Relaxed structures from a DFT study of the aqueous cleavage of the Si-H bond of Si(SiH3)(SnH3)(OH)-H (a cluster model of SiGeSn) by HF; 3 further explicit waters

They can include metastable forms and fragments. Learned potentials proposed many of the starting structures.

The reactants' complex (1 F, 15 H, 4 O, 2 Si and 1 Sn atoms, singlet), relaxed in B3LYP-D4 in a continuum of water:
23
pbc="F F F"
O -0.604 1.514 0.023
Si 0.815 1.365 -0.846
Si 2.593 1.784 0.627
Sn 1.026 -0.997 -1.89
H 0.84 2.362 -1.954
F -2.692 -2.103 -0.015
O -0.712 0.291 2.48
O -0.778 -2.153 1.43
O -2.763 0.413 -1.071
H -2.652 0.341 -2.031
H 2.489 3.132 1.25
H 2.613 0.765 1.709
H 3.873 1.704 -0.127
H 2.363 -1.092 -2.967
H -0.382 -1.454 -2.761
H 1.281 -2.194 -0.677
H -1.863 -2.132 0.605
H 0.098 0.501 2.969
H -0.659 0.822 1.649
H -0.702 -1.253 1.865
H 0.018 -2.243 0.877
H -1.431 1.138 -0.398
H -2.771 -0.515 -0.747

The products' complex (1 F, 15 H, 4 O, 2 Si and 1 Sn atoms, singlet), relaxed in B3LYP-D4 in a continuum of water:
23
pbc="F F F"
O -1.292 -0.128 -0.234
Si -0.73 0.815 -1.455
Si -0.557 3.02 -0.651
Sn 1.394 -0.197 -2.559
H 2.189 0.276 0.807
F -1.888 0.839 -2.622
O 0.106 -2.204 2.649
O -1.09 0.282 2.51
O -0.513 -2.617 0.025
H -1.026 -1.101 -0.189
H -1.848 3.471 -0.068
H -0.177 3.931 -1.761
H 0.495 3.069 0.397
H 1.706 -1.779 -1.968
H 2.771 0.772 -2.229
H 1.21 -0.292 -4.264
H -0.462 1.002 2.676
H -0.381 -2.756 3.28
H -0.313 -1.31 2.708
H -1.195 0.258 1.532
H 1.526 -0.08 0.913
H -0.239 -2.575 0.978
H 0.315 -2.696 -0.477

An intermediate (1 F, 15 H, 4 O, 2 Si and 1 Sn atoms, singlet), relaxed in B3LYP-D4 in a continuum of water:
23
pbc="F F F"
O 1.177 -1.217 0.608
Si 1.637 0.285 -0.044
Si 0.077 1.818 -0.873
Sn 1.372 -1.086 -2.548
H 3.073 0.485 -0.345
F 1.751 0.988 1.561
O -2.42 -0.113 1.439
O -0.629 0.937 2.902
O -1.363 -1.921 0.105
H 1.23 -1.252 1.578
H -1.184 1.12 -1.241
H -0.292 2.944 0.036
H 0.648 2.406 -2.117
H -0.21 -1.742 -2.983
H 1.793 -0.38 -4.108
H 2.301 -2.579 -2.685
H 0.253 1.011 2.473
H -1.985 -0.881 0.829
H -2.795 0.566 0.85
H -0.868 1.842 3.161
H -1.675 0.338 2.01
H -0.391 -1.753 0.242
H -1.502 -1.814 -0.852
